Relaxed crystal structures

Mn2GeS4 (Pnma), relaxed in r2SCAN:
{"group": "Pnma", "cell": {"a": 12.717, "b": 7.403, "c": 6.021}, "sites": [["Mn", "4a", 0, 0, 0], ["Mn", "4c", 0.2713, 0.25, -0.0067], ["Ge", "4c", 0.0895, 0.25, 0.4146], ["S", "4c", 0.0927, 0.25, 0.7789], ["S", "4c", 0.4298, 0.25, 0.2426], ["S", "8d", 0.1677, 0.0157, 0.2495]]}

TaMnP (Pnma), relaxed in r2SCAN:
{"group": "Pnma", "cell": {"a": 6.187, "b": 3.489, "c": 7.361}, "sites": [["Ta", "4c", 0.033, 0.25, 0.1664], ["Mn", "4c", 0.1398, 0.25, 0.5614], ["P", "4c", 0.2676, 0.25, 0.8673]]}

VMnP (Pnma), relaxed in r2SCAN:
{"group": "Pnma", "cell": {"a": 5.968, "b": 3.367, "c": 7.138}, "sites": [["V", "4c", 0.0355, 0.25, 0.1641], ["Mn", "4c", 0.1417, 0.25, 0.5618], ["P", "4c", 0.2584, 0.25, 0.8649]]}

Mn3GeC (Pm-3m), relaxed in r2SCAN:
{"group": "Pm-3m", "cell": {"a": 3.765}, "sites": [["Mn", "3c", 0, 0.5, 0.5], ["Ge", "1a", 0, 0, 0], ["C", "1b", 0.5, 0.5, 0.5]]}

HoMn2Si2 (I4/mmm), relaxed in r2SCAN:
{"group": "I4/mmm", "cell": {"a": 3.865, "c": 10.444}, "sites": [["Ho", "2a", 0, 0, 0], ["Mn", "4d", 0, 0.5, 0.25], ["Si", "4e", 0, 0, 0.3829]]}

MgMn2Si2 (I4/mmm), relaxed in r2SCAN:
{"group": "I4/mmm", "cell": {"a": 3.825, "c": 10.241}, "sites": [["Mg", "2a", 0, 0, 0], ["Mn", "4d", 0, 0.5, 0.25], ["Si", "4e", 0, 0, 0.3851]]}
